Relaxed structures from a DFT study of Si at the Σ11 (113)[1-10] symmetric tilt grain boundary in bcc Mo

They can include metastable forms and reference structures, such as a clean host or a free molecule. Learned potentials proposed many of the starting structures, and made any amorphous part.

A periodic cell (Mo167Si), relaxed in r2SCAN with the first 24 atoms held:
168
Lattice="6.6838 7.3892 0 -6.6838 7.3892 0 0 0 27.1508" pbc="T T T"
Mo -1.114 4.393 0.204
Mo 3.342 4.393 0.204
Mo -5.57 7.175 0.159
Mo -1.114 7.175 0.159
Mo 3.342 7.175 0.159
Mo 1.114 11.782 0.204
Mo -1.114 1.754 0.411
Mo -3.342 9.143 0.411
Mo 1.114 9.143 0.411
Mo -3.342 6.43 1.465
Mo 1.114 6.43 1.465
Mo 5.57 6.43 1.465
Mo -3.342 3.718 1.669
Mo 1.114 3.717 1.669
Mo -1.114 11.107 1.669
Mo -5.57 8.432 25.178
Mo -1.114 8.432 25.178
Mo 3.342 8.432 25.178
Mo 1.114 3.627 25.896
Mo -1.114 11.016 25.896
Mo 3.342 11.016 25.896
Mo -3.342 6.364 26.037
Mo 1.114 6.364 26.037
Mo 5.57 6.364 26.037
Mo -5.57 8.523 2.289
Mo -1.113 8.525 2.287
Mo 3.342 8.524 2.288
Mo -1.114 5.727 2.754
Mo 3.341 5.727 2.755
Mo 1.113 13.116 2.755
Mo -1.114 3.086 3.097
Mo -3.344 10.475 3.097
Mo 1.113 10.475 3.095
Mo -3.341 7.805 3.658
Mo 1.114 7.808 3.659
Mo 5.569 7.806 3.659
Mo -3.344 5.063 4.153
Mo 1.113 5.065 4.156
Mo -1.113 12.452 4.153
Mo 1.115 2.425 4.568
Mo -1.112 9.815 4.575
Mo 3.342 9.815 4.575
Mo -5.569 7.109 5.082
Mo -1.116 7.111 5.08
Mo 3.344 7.112 5.08
Mo -1.111 4.426 5.556
Mo 3.34 4.425 5.556
Mo 1.115 11.816 5.556
Mo -1.112 1.759 6.012
Mo -3.342 9.148 6.012
Mo 1.114 9.144 6.017
Mo -3.339 6.457 6.491
Mo 1.116 6.462 6.486
Mo 5.571 6.456 6.491
Mo -3.343 3.765 6.979
Mo 1.115 3.764 6.974
Mo -1.111 11.154 6.979
Mo -5.569 8.483 7.445
Mo -1.117 8.483 7.444
Mo 3.348 8.482 7.443
Mo -1.117 5.772 7.929
Mo 3.349 5.772 7.93
Mo 1.116 13.162 7.953
Mo -1.111 3.115 8.405
Mo -3.34 10.505 8.405
Mo 1.117 10.5 8.399
Mo -3.338 7.823 8.861
Mo 1.115 7.811 8.876
Mo 5.57 7.823 8.86
Mo 1.115 5.109 9.34
Mo -3.346 5.102 9.368
Mo -1.106 12.49 9.369
Mo 1.117 2.477 9.818
Mo -1.12 9.88 9.819
Mo 3.355 9.879 9.819
Mo -1.128 7.117 10.219
Mo 3.362 7.116 10.218
Mo -5.567 7.122 10.26
Mo -1.085 4.475 10.915
Mo 3.318 4.474 10.914
Mo 1.117 11.815 10.911
Mo -1.11 1.809 11.197
Mo -3.339 9.199 11.197
Mo 1.118 9.159 11.187
Si 1.118 6.394 11.514
Mo -3.345 6.369 11.614
Mo 5.579 6.369 11.614
Mo -3.347 3.777 12.325
Mo 1.116 3.83 12.313
Mo -1.103 11.166 12.325
Mo -1.118 8.395 12.436
Mo 3.35 8.394 12.436
Mo -5.568 8.468 12.474
Mo 1.118 7.548 13.698
Mo -3.349 7.642 13.734
Mo 5.584 7.641 13.734
Mo -1.129 3.008 13.783
Mo -3.322 10.396 13.783
Mo 1.116 10.36 13.774
Mo 1.116 13.01 13.981
Mo -1.182 5.635 14.083
Mo 3.414 5.633 14.079
Mo -1.093 8.339 15.018
Mo 3.329 8.338 15.019
Mo -5.566 8.351 15.052
Mo 1.117 3.67 15.233
Mo -1.099 11.051 15.246
Mo 3.332 11.05 15.247
Mo -3.343 6.259 15.848
Mo 1.117 6.256 15.845
Mo 5.577 6.259 15.848
Mo -1.116 1.669 16.331
Mo 1.117 9.039 16.321
Mo -3.334 9.059 16.331
Mo -1.108 4.311 16.663
Mo 3.343 4.312 16.663
Mo 1.117 11.693 16.662
Mo -5.567 6.979 17.236
Mo -1.113 6.983 17.233
Mo 3.346 6.982 17.233
Mo 1.118 2.336 17.726
Mo -1.111 9.72 17.718
Mo 3.346 9.72 17.717
Mo -3.34 4.974 18.146
Mo 1.115 4.976 18.145
Mo -1.113 12.363 18.147
Mo -3.341 7.679 18.65
Mo 1.116 7.677 18.648
Mo 5.574 7.679 18.65
Mo -1.113 2.978 19.129
Mo -3.339 10.367 19.129
Mo 1.117 10.364 19.123
Mo -1.114 5.644 19.575
Mo 3.346 5.644 19.575
Mo 1.116 13.032 19.574
Mo -5.569 8.341 20.062
Mo -1.112 8.34 20.062
Mo 3.342 8.34 20.062
Mo 1.116 3.642 20.549
Mo -1.112 11.03 20.546
Mo 3.343 11.03 20.546
Mo -3.341 6.326 21.023
Mo 1.115 6.325 21.023
Mo 5.571 6.326 21.023
Mo -1.113 1.639 21.509
Mo -3.339 9.028 21.509
Mo 1.116 9.028 21.511
Mo -1.114 4.306 21.969
Mo 3.343 4.307 21.968
Mo 1.115 11.694 21.966
Mo -5.568 6.982 22.426
Mo -1.113 6.982 22.425
Mo 3.343 6.982 22.425
Mo 1.116 2.313 22.937
Mo -1.113 9.702 22.938
Mo 3.343 9.702 22.937
Mo -3.342 4.938 23.383
Mo 1.114 4.939 23.383
Mo -1.114 12.327 23.383
Mo -3.341 7.695 23.83
Mo 1.114 7.695 23.829
Mo 5.57 7.694 23.83
Mo -1.114 2.975 24.47
Mo -3.342 10.364 24.47
Mo 1.114 10.365 24.471
Mo -1.113 5.622 24.766
Mo 3.343 5.621 24.766
Mo 1.115 13.011 24.764

A periodic cell (Mo167Si), relaxed in r2SCAN with the first 24 atoms held:
168
Lattice="6.6838 7.3892 0 -6.6838 7.3892 0 0 0 27.1508" pbc="T T T"
Mo -1.114 4.393 0.204
Mo 3.342 4.393 0.204
Mo -5.57 7.175 0.159
Mo -1.114 7.175 0.159
Mo 3.342 7.175 0.159
Mo 1.114 11.782 0.204
Mo -1.114 1.754 0.411
Mo -3.342 9.143 0.411
Mo 1.114 9.143 0.411
Mo -3.342 6.43 1.465
Mo 1.114 6.43 1.465
Mo 5.57 6.43 1.465
Mo -3.342 3.718 1.669
Mo 1.114 3.717 1.669
Mo -1.114 11.107 1.669
Mo -5.57 8.432 25.178
Mo -1.114 8.432 25.178
Mo 3.342 8.432 25.178
Mo 1.114 3.627 25.896
Mo -1.114 11.016 25.896
Mo 3.342 11.016 25.896
Mo -3.342 6.364 26.037
Mo 1.114 6.364 26.037
Mo 5.57 6.364 26.037
Mo -5.57 8.52 2.285
Mo -1.113 8.522 2.284
Mo 3.342 8.52 2.285
Mo -1.115 5.721 2.751
Mo 3.341 5.721 2.751
Mo 1.113 13.11 2.751
Mo -1.115 3.08 3.086
Mo -3.343 10.469 3.086
Mo 1.113 10.469 3.086
Mo -3.342 7.799 3.655
Mo 1.114 7.798 3.656
Mo 5.57 7.798 3.657
Mo -3.343 5.052 4.146
Mo 1.114 5.052 4.146
Mo -1.114 12.442 4.148
Mo 1.115 2.413 4.572
Mo -1.113 9.803 4.571
Mo 3.343 9.802 4.572
Mo -5.57 7.098 5.074
Mo -1.113 7.098 5.069
Mo 3.344 7.098 5.073
Mo -1.113 4.412 5.548
Mo 3.343 4.412 5.548
Mo 1.113 11.801 5.549
Mo -1.113 1.746 5.995
Mo -3.342 9.137 5.995
Mo 1.115 9.136 5.995
Mo -3.344 6.441 6.48
Mo 1.12 6.441 6.48
Mo 5.572 6.439 6.483
Mo -3.342 3.748 6.967
Mo 1.117 3.748 6.967
Mo -1.113 11.137 6.971
Mo -5.574 8.456 7.447
Mo -1.113 8.455 7.441
Mo 3.349 8.456 7.448
Mo -1.113 5.756 7.918
Mo 3.347 5.752 7.931
Mo 1.112 13.141 7.932
Mo -1.111 3.095 8.393
Mo -3.337 10.475 8.388
Mo 1.114 10.474 8.389
Mo -3.344 7.803 8.837
Mo 1.119 7.803 8.838
Mo 5.572 7.8 8.846
Mo -3.347 5.081 9.343
Mo 1.122 5.082 9.343
Mo -1.113 12.472 9.361
Mo 1.121 2.458 9.806
Mo -1.112 9.833 9.804
Mo 3.339 9.847 9.805
Mo -1.113 7.078 10.232
Mo -5.567 7.087 10.256
Mo 3.342 7.087 10.256
Mo -1.112 4.422 10.854
Mo 3.36 4.411 10.888
Mo 1.101 11.799 10.888
Mo -1.111 1.779 11.178
Mo -3.34 9.16 11.185
Mo 1.117 9.159 11.186
Mo -3.38 6.362 11.572
Mo 1.155 6.36 11.573
Mo 5.573 6.355 11.612
Mo -3.344 3.776 12.297
Mo 1.119 3.776 12.297
Mo -1.113 11.128 12.319
Mo -1.112 8.385 12.45
Mo -5.569 8.429 12.462
Mo 3.346 8.429 12.461
Mo -3.337 7.579 13.74
Mo 1.116 7.58 13.739
Mo 5.572 7.637 13.733
Mo -1.114 3.022 13.784
Mo -3.332 10.369 13.766
Mo 1.107 10.369 13.766
Mo 3.358 5.622 13.923
Mo 1.099 13.009 13.916
Si -1.111 5.647 14.401
Mo -1.11 8.35 15.047
Mo -5.55 8.37 15.031
Mo 3.33 8.37 15.032
Mo -3.336 3.715 15.218
Mo 1.112 3.715 15.219
Mo -1.112 11.07 15.228
Mo -3.353 6.292 15.916
Mo 1.127 6.291 15.915
Mo 5.572 6.293 15.866
Mo -1.112 1.692 16.328
Mo -3.344 9.092 16.326
Mo 1.122 9.092 16.326
Mo -1.112 4.331 16.727
Mo 3.349 4.338 16.65
Mo 1.111 11.727 16.651
Mo -5.571 7.008 17.235
Mo 3.346 7.008 17.235
Mo -1.112 6.998 17.262
Mo 1.119 2.364 17.719
Mo -1.111 9.747 17.718
Mo 3.342 9.753 17.72
Mo -1.113 12.387 18.143
Mo -3.351 4.994 18.176
Mo 1.125 4.994 18.176
Mo -3.347 7.711 18.669
Mo 1.122 7.711 18.669
Mo 5.571 7.709 18.659
Mo -1.112 2.998 19.134
Mo -3.337 10.387 19.129
Mo 1.113 10.387 19.129
Mo -1.112 5.665 19.601
Mo 3.348 5.663 19.579
Mo 1.11 13.053 19.579
Mo -5.57 8.36 20.061
Mo -1.113 8.359 20.064
Mo 3.344 8.36 20.061
Mo -1.113 11.048 20.547
Mo 1.117 3.657 20.554
Mo 3.341 11.047 20.554
Mo -3.344 6.344 21.031
Mo 1.117 6.344 21.031
Mo 5.571 6.342 21.026
Mo -1.113 1.655 21.524
Mo -3.34 9.045 21.518
Mo 1.115 9.045 21.519
Mo -1.113 4.32 21.972
Mo 3.343 4.319 21.971
Mo 1.113 11.708 21.971
Mo -5.57 6.992 22.43
Mo -1.113 6.995 22.434
Mo 3.343 6.993 22.429
Mo 1.115 2.321 22.938
Mo -1.114 9.711 22.94
Mo 3.343 9.71 22.938
Mo -3.343 4.945 23.388
Mo 1.115 4.946 23.388
Mo -1.115 12.336 23.385
Mo -3.342 7.702 23.834
Mo 1.114 7.703 23.834
Mo 5.57 7.702 23.831
Mo -1.114 2.982 24.478
Mo -3.342 10.37 24.474
Mo 1.113 10.371 24.475
Mo -1.113 5.626 24.768
Mo 3.343 5.626 24.767
Mo 1.114 13.015 24.767

A slab (Mo167Si), relaxed in r2SCAN with the first 24 atoms held:
168
Lattice="6.6838 7.3892 0 -6.6838 7.3892 0 0 0 38.97" pbc="T T F"
Mo -5.569 8.437 18.043
Mo -1.113 8.437 18.043
Mo 3.343 8.437 18.043
Mo 1.115 3.625 18.766
Mo -1.113 11.015 18.766
Mo 3.343 11.015 18.766
Mo -3.341 6.361 18.899
Mo 1.115 6.361 18.899
Mo 5.571 6.361 18.899
Mo -1.113 4.411 20.211
Mo 3.343 4.411 20.211
Mo -5.569 7.198 20.186
Mo -1.113 7.197 20.186
Mo 3.343 7.198 20.186
Mo 1.115 11.8 20.211
Mo -1.113 1.77 20.384
Mo -3.341 9.159 20.384
Mo 1.115 9.159 20.384
Mo -3.341 6.44 21.475
Mo 1.115 6.44 21.475
Mo 5.571 6.44 21.475
Mo -3.341 3.725 21.682
Mo 1.115 3.724 21.682
Mo -1.113 11.114 21.682
Mo -3.343 7.729 6.512
Mo 1.113 7.729 6.513
Mo 5.568 7.729 6.512
Mo -1.116 2.902 6.932
Mo -3.344 10.291 6.932
Mo 1.112 10.291 6.932
Mo -1.115 5.601 7.366
Mo 3.341 5.601 7.366
Mo 1.113 12.99 7.366
Mo -5.57 8.328 7.699
Mo -1.114 8.328 7.699
Mo 3.341 8.328 7.699
Mo 1.114 3.621 8.156
Mo -1.114 11.011 8.156
Mo 3.342 11.011 8.156
Mo -3.342 6.351 8.604
Mo 1.114 6.351 8.604
Mo 5.57 6.351 8.604
Mo -1.113 1.692 9.156
Mo -3.341 9.081 9.157
Mo 1.115 9.082 9.156
Mo -1.113 4.373 9.604
Mo 3.343 4.373 9.604
Mo 1.115 11.762 9.604
Mo -5.569 7.044 10.102
Mo -1.113 7.044 10.102
Mo 3.343 7.044 10.102
Mo 1.115 2.325 10.552
Mo -1.113 9.715 10.552
Mo 3.343 9.715 10.552
Mo -3.341 5 11.034
Mo 1.115 5 11.034
Mo -1.113 12.389 11.034
Mo -3.342 7.68 11.515
Mo 1.114 7.68 11.515
Mo 5.57 7.68 11.515
Mo -1.113 2.985 12.008
Mo -3.341 10.374 12.007
Mo 1.115 10.375 12.007
Mo -1.114 5.664 12.464
Mo 3.342 5.664 12.464
Mo 1.114 13.053 12.464
Mo -5.569 8.36 12.944
Mo -1.113 8.36 12.944
Mo 3.343 8.36 12.944
Mo 1.114 3.65 13.4
Mo -1.113 11.039 13.4
Mo 3.342 11.039 13.4
Mo -3.341 6.344 13.88
Mo 1.115 6.344 13.88
Mo 5.571 6.344 13.879
Mo -1.113 1.652 14.368
Mo -3.341 9.041 14.368
Mo 1.115 9.041 14.368
Mo -1.113 4.322 14.841
Mo 3.342 4.322 14.841
Mo 1.114 11.711 14.841
Mo -5.569 6.999 15.293
Mo -1.113 6.999 15.293
Mo 3.343 6.999 15.293
Mo 1.115 2.323 15.811
Mo -1.113 9.713 15.811
Mo 3.343 9.713 15.811
Mo -3.342 4.943 16.244
Mo 1.114 4.943 16.243
Mo -1.114 12.332 16.244
Mo -3.341 7.697 16.695
Mo 1.114 7.697 16.695
Mo 5.57 7.697 16.695
Mo -1.114 2.978 17.334
Mo -3.342 10.368 17.334
Mo 1.114 10.368 17.334
Mo -1.113 5.626 17.642
Mo 3.343 5.626 17.642
Mo 1.115 13.016 17.642
Mo -5.568 8.527 22.315
Mo -1.112 8.528 22.311
Mo 3.345 8.528 22.311
Mo -1.113 5.727 22.773
Mo 3.341 5.726 22.773
Mo 1.115 13.119 22.766
Mo -1.112 3.088 23.093
Mo -3.342 10.477 23.093
Mo 1.115 10.477 23.098
Mo -3.341 7.81 23.676
Mo 1.115 7.812 23.674
Mo 5.572 7.81 23.676
Mo -3.338 5.068 24.16
Mo 1.115 5.066 24.163
Mo -1.114 12.457 24.16
Mo 1.116 2.428 24.593
Mo -1.114 9.813 24.591
Mo 3.346 9.813 24.591
Mo -5.568 7.111 25.104
Mo -1.111 7.112 25.098
Mo 3.344 7.112 25.099
Mo -1.112 4.419 25.575
Mo 3.341 4.419 25.575
Mo 1.115 11.807 25.555
Mo -1.113 1.759 26.015
Mo -3.339 9.148 26.015
Mo 1.116 9.14 26.012
Mo -3.342 6.447 26.494
Mo 5.573 6.447 26.494
Mo 1.117 6.453 26.488
Mo -3.341 3.763 26.974
Mo 1.116 3.757 26.993
Mo -1.111 11.153 26.974
Mo -5.569 8.462 27.456
Mo -1.115 8.457 27.463
Mo 3.348 8.457 27.463
Mo -1.11 5.778 27.943
Mo 3.342 5.777 27.944
Mo 1.117 13.165 27.943
Mo -1.112 3.103 28.419
Mo -3.34 10.493 28.419
Mo 1.116 10.496 28.4
Mo -3.332 7.833 28.866
Mo 1.116 7.82 28.87
Mo 5.566 7.833 28.865
Mo -3.328 5.153 29.371
Mo 1.116 5.163 29.357
Mo -1.123 12.542 29.371
Mo -1.112 9.861 29.812
Mo 3.344 9.86 29.811
Mo 1.117 2.449 29.87
Mo -5.568 7.08 30.285
Mo -1.117 7.127 30.38
Mo 3.348 7.126 30.381
Mo -1.117 4.422 30.809
Mo 3.349 4.422 30.81
Mo 1.115 11.764 30.803
Mo -1.154 1.722 31.258
Mo -3.299 9.112 31.258
Mo 1.116 9.12 31.261
Mo -3.398 6.412 31.608
Mo 1.117 6.378 31.612
Mo 5.632 6.411 31.607
Mo 1.115 3.735 32.022
Mo -1.092 11.088 32.033
Mo 3.322 11.088 32.031
Si -5.568 8.554 32.327
Mo -1.085 8.517 32.462
Mo 3.317 8.518 32.463

A slab (Mo167Si), relaxed in r2SCAN with the first 24 atoms held:
168
Lattice="6.6838 7.3892 0 -6.6838 7.3892 0 0 0 38.97" pbc="T T F"
Mo -5.569 8.437 18.043
Mo -1.113 8.437 18.043
Mo 3.343 8.437 18.043
Mo 1.115 3.625 18.766
Mo -1.113 11.015 18.766
Mo 3.343 11.015 18.766
Mo -3.341 6.361 18.899
Mo 1.115 6.361 18.899
Mo 5.571 6.361 18.899
Mo -1.113 4.411 20.211
Mo 3.343 4.411 20.211
Mo -5.569 7.198 20.186
Mo -1.113 7.197 20.186
Mo 3.343 7.198 20.186
Mo 1.115 11.8 20.211
Mo -1.113 1.77 20.384
Mo -3.341 9.159 20.384
Mo 1.115 9.159 20.384
Mo -3.341 6.44 21.475
Mo 1.115 6.44 21.475
Mo 5.571 6.44 21.475
Mo -3.341 3.725 21.682
Mo 1.115 3.724 21.682
Mo -1.113 11.114 21.682
Mo -3.34 7.635 6.546
Mo 1.121 7.77 6.502
Mo 5.564 7.768 6.502
Mo -1.125 2.913 6.941
Mo 1.121 10.297 6.94
Si -3.344 10.267 7.018
Mo 3.34 5.514 7.377
Mo -1.099 5.64 7.361
Mo 1.101 13.028 7.362
Mo 3.343 8.329 7.681
Mo -5.524 8.368 7.695
Mo -1.16 8.367 7.695
Mo 1.09 3.639 8.174
Mo -1.09 11.028 8.174
Mo 3.344 11.031 8.168
Mo -3.342 6.339 8.628
Mo 1.126 6.368 8.584
Mo 5.557 6.368 8.583
Mo -1.114 1.692 9.152
Mo -3.341 9.029 9.249
Mo 1.115 9.082 9.152
Mo 3.342 4.342 9.589
Mo -1.106 4.381 9.603
Mo 1.107 11.771 9.601
Mo -5.581 7.048 10.091
Mo -1.103 7.047 10.092
Mo 3.342 7.042 10.09
Mo 3.342 9.717 10.546
Mo 1.108 2.325 10.557
Mo -1.107 9.715 10.558
Mo -3.342 5.004 11.05
Mo 1.113 4.998 11.035
Mo -1.112 12.388 11.035
Mo -3.342 7.68 11.525
Mo 1.118 7.679 11.51
Mo 5.565 7.679 11.509
Mo -1.109 2.984 12.002
Mo -3.342 10.378 12.024
Mo 1.11 10.373 12.003
Mo -1.115 5.665 12.461
Mo 3.342 5.659 12.451
Mo 1.114 13.054 12.461
Mo -5.569 8.358 12.945
Mo -1.113 8.357 12.944
Mo 3.343 8.36 12.943
Mo 1.112 3.653 13.401
Mo -1.112 11.042 13.401
Mo 3.342 11.04 13.398
Mo -3.341 6.341 13.902
Mo 1.117 6.344 13.879
Mo 5.568 6.344 13.88
Mo -1.115 1.652 14.368
Mo -3.342 9.041 14.368
Mo 1.116 9.041 14.368
Mo -1.111 4.32 14.843
Mo 3.342 4.324 14.846
Mo 1.112 11.709 14.843
Mo -5.572 6.999 15.293
Mo -1.112 6.999 15.293
Mo 3.342 6.999 15.29
Mo 1.115 2.323 15.811
Mo -1.113 9.712 15.811
Mo 3.343 9.713 15.812
Mo -3.342 4.945 16.238
Mo 1.115 4.945 16.244
Mo -1.115 12.334 16.244
Mo -3.342 7.702 16.706
Mo 1.116 7.698 16.696
Mo 5.569 7.697 16.696
Mo -1.114 2.98 17.332
Mo -3.342 10.369 17.332
Mo 1.114 10.37 17.331
Mo -1.113 5.627 17.643
Mo 3.343 5.628 17.644
Mo 1.115 13.016 17.643
Mo -5.568 8.526 22.312
Mo -1.112 8.527 22.312
Mo 3.344 8.526 22.312
Mo -1.114 5.727 22.774
Mo 3.342 5.727 22.774
Mo 1.114 13.115 22.774
Mo -1.113 3.087 23.093
Mo -3.341 10.476 23.093
Mo 1.115 10.476 23.093
Mo -3.341 7.811 23.675
Mo 1.115 7.811 23.676
Mo 5.571 7.811 23.676
Mo -3.341 5.068 24.159
Mo 1.115 5.068 24.159
Mo -1.113 12.457 24.159
Mo 1.116 2.426 24.593
Mo -1.112 9.815 24.593
Mo 3.344 9.815 24.593
Mo -5.568 7.112 25.1
Mo -1.112 7.112 25.1
Mo 3.343 7.112 25.101
Mo -1.114 4.419 25.574
Mo 3.342 4.419 25.574
Mo 1.114 11.808 25.574
Mo -1.112 1.757 26.014
Mo -3.34 9.146 26.015
Mo 1.116 9.146 26.015
Mo -3.341 6.448 26.492
Mo 1.115 6.448 26.492
Mo 5.571 6.448 26.492
Mo -3.34 3.764 26.972
Mo 1.115 3.764 26.972
Mo -1.112 11.154 26.972
Mo -5.568 8.457 27.46
Mo -1.113 8.457 27.46
Mo 3.343 8.457 27.459
Mo -1.112 5.778 27.945
Mo 3.344 5.778 27.945
Mo 1.116 13.167 27.945
Mo -1.112 3.103 28.414
Mo -3.34 10.492 28.414
Mo 1.116 10.492 28.414
Mo -3.34 7.826 28.869
Mo 1.116 7.826 28.868
Mo 5.572 7.826 28.868
Mo -3.34 5.153 29.364
Mo 1.115 5.153 29.364
Mo -1.112 12.543 29.364
Mo 1.115 2.471 29.816
Mo -1.112 9.861 29.816
Mo 3.343 9.861 29.816
Mo -5.569 7.129 30.364
Mo -1.114 7.129 30.364
Mo 3.342 7.129 30.364
Mo -1.114 4.402 30.817
Mo 3.342 4.402 30.817
Mo 1.114 11.791 30.817
Mo -1.113 1.717 31.27
Mo -3.341 9.106 31.269
Mo 1.115 9.106 31.27
Mo -3.341 6.385 31.605
Mo 1.115 6.385 31.605
Mo 5.57 6.385 31.605
Mo 1.114 3.683 32.036
Mo -1.114 11.073 32.036
Mo 3.342 11.073 32.036
Mo -5.57 8.511 32.46
Mo -1.114 8.511 32.46
Mo 3.341 8.511 32.459

A slab (Mo167Si), relaxed in r2SCAN with the first 24 atoms held:
168
Lattice="6.6838 7.3892 0 -6.6838 7.3892 0 0 0 38.97" pbc="T T F"
Mo -5.569 8.437 18.043
Mo -1.113 8.437 18.043
Mo 3.343 8.437 18.043
Mo 1.115 3.625 18.766
Mo -1.113 11.015 18.766
Mo 3.343 11.015 18.766
Mo -3.341 6.361 18.899
Mo 1.115 6.361 18.899
Mo 5.571 6.361 18.899
Mo -1.113 4.411 20.211
Mo 3.343 4.411 20.211
Mo -5.569 7.198 20.186
Mo -1.113 7.197 20.186
Mo 3.343 7.198 20.186
Mo 1.115 11.8 20.211
Mo -1.113 1.77 20.384
Mo -3.341 9.159 20.384
Mo 1.115 9.159 20.384
Mo -3.341 6.44 21.475
Mo 1.115 6.44 21.475
Mo 5.571 6.44 21.475
Mo -3.341 3.725 21.682
Mo 1.115 3.724 21.682
Mo -1.113 11.114 21.682
Mo 1.14 7.737 6.51
Mo 5.542 7.737 6.509
Si -3.343 7.773 6.643
Mo -1.136 2.92 6.938
Mo -3.345 10.341 6.947
Mo 1.132 10.309 6.936
Mo -1.173 5.631 7.362
Mo 3.342 5.596 7.359
Mo 1.173 13.018 7.364
Mo -5.612 8.335 7.708
Mo -1.074 8.335 7.708
Mo 3.341 8.342 7.708
Mo 1.11 3.642 8.164
Mo -1.109 11.03 8.163
Mo 3.342 10.986 8.169
Mo 1.11 6.349 8.587
Mo 5.574 6.348 8.587
Mo -3.341 6.301 8.684
Mo -3.341 9.06 9.104
Mo -1.113 1.692 9.161
Mo 1.114 9.083 9.161
Mo -1.102 4.374 9.598
Mo 3.342 4.382 9.611
Mo 1.104 11.763 9.598
Mo 3.342 7.038 10.101
Mo -5.575 7.051 10.104
Mo -1.107 7.052 10.104
Mo 1.115 2.326 10.547
Mo -1.114 9.715 10.547
Mo 3.342 9.718 10.565
Mo -3.341 4.998 11.036
Mo 1.116 5 11.036
Mo -1.116 12.389 11.035
Mo -3.342 7.684 11.518
Mo 1.11 7.681 11.511
Mo 5.574 7.681 11.511
Mo -1.114 2.985 12.005
Mo -3.341 10.368 11.987
Mo 1.115 10.374 12.005
Mo -1.116 5.664 12.463
Mo 3.342 5.669 12.468
Mo 1.115 13.053 12.463
Mo -5.57 8.363 12.943
Mo -1.113 8.362 12.943
Mo 3.343 8.355 12.946
Mo 1.116 3.651 13.4
Mo -1.116 11.04 13.399
Mo 3.342 11.038 13.418
Mo -3.341 6.342 13.876
Mo 1.115 6.344 13.881
Mo 5.571 6.343 13.881
Mo -1.112 1.65 14.37
Mo -3.341 9.043 14.368
Mo 1.113 9.039 14.37
Mo -1.112 4.321 14.839
Mo 3.342 4.321 14.836
Mo 1.113 11.711 14.839
Mo -5.569 6.999 15.293
Mo -1.113 6.999 15.293
Mo 3.342 7.001 15.295
Mo 1.116 2.325 15.811
Mo -1.114 9.714 15.81
Mo 3.343 9.714 15.808
Mo 1.115 4.943 16.244
Mo -1.115 12.332 16.244
Mo -3.341 4.946 16.25
Mo -3.341 7.698 16.692
Mo 1.114 7.698 16.695
Mo 5.571 7.698 16.695
Mo -1.114 2.979 17.333
Mo -3.342 10.368 17.334
Mo 1.114 10.369 17.332
Mo -1.113 5.627 17.641
Mo 3.343 5.626 17.64
Mo 1.115 13.016 17.641
Mo -5.568 8.526 22.313
Mo -1.112 8.526 22.312
Mo 3.344 8.527 22.312
Mo -1.113 5.727 22.773
Mo 3.342 5.727 22.774
Mo 1.114 13.116 22.774
Mo -1.113 3.087 23.094
Mo -3.341 10.476 23.093
Mo 1.115 10.477 23.093
Mo -3.341 7.812 23.677
Mo 1.115 7.812 23.676
Mo 5.571 7.812 23.676
Mo -3.341 5.069 24.159
Mo 1.115 5.069 24.159
Mo -1.113 12.458 24.159
Mo 1.116 2.427 24.593
Mo -1.112 9.816 24.593
Mo 3.344 9.816 24.593
Mo -5.568 7.112 25.101
Mo -1.112 7.113 25.101
Mo 3.344 7.113 25.1
Mo -1.113 4.42 25.574
Mo 3.342 4.42 25.574
Mo 1.114 11.809 25.574
Mo -1.112 1.758 26.015
Mo -3.34 9.147 26.015
Mo 1.116 9.147 26.015
Mo -3.34 6.449 26.493
Mo 1.116 6.45 26.493
Mo 5.572 6.45 26.493
Mo -3.34 3.765 26.972
Mo 1.116 3.766 26.973
Mo -1.112 11.155 26.973
Mo -5.568 8.459 27.46
Mo -1.112 8.459 27.46
Mo 3.344 8.459 27.46
Mo -1.112 5.78 27.945
Mo 3.344 5.78 27.945
Mo 1.116 13.169 27.945
Mo -1.112 3.105 28.415
Mo -3.34 10.494 28.415
Mo 1.116 10.494 28.415
Mo -3.339 7.828 28.869
Mo 1.117 7.828 28.869
Mo 5.572 7.828 28.869
Mo -3.34 5.155 29.365
Mo 1.116 5.155 29.365
Mo -1.112 12.545 29.365
Mo 1.116 2.473 29.816
Mo -1.112 9.863 29.816
Mo 3.344 9.863 29.816
Mo -5.569 7.132 30.364
Mo -1.113 7.132 30.364
Mo 3.343 7.132 30.364
Mo -1.113 4.404 30.817
Mo 3.343 4.404 30.817
Mo 1.115 11.793 30.817
Mo -1.113 1.718 31.27
Mo -3.341 9.108 31.27
Mo 1.115 9.108 31.27
Mo -3.341 6.388 31.606
Mo 1.115 6.388 31.606
Mo 5.571 6.388 31.606
Mo 1.114 3.686 32.036
Mo -1.114 11.075 32.036
Mo 3.342 11.075 32.036
Mo -5.57 8.512 32.46
Mo -1.114 8.512 32.46
Mo 3.342 8.512 32.46
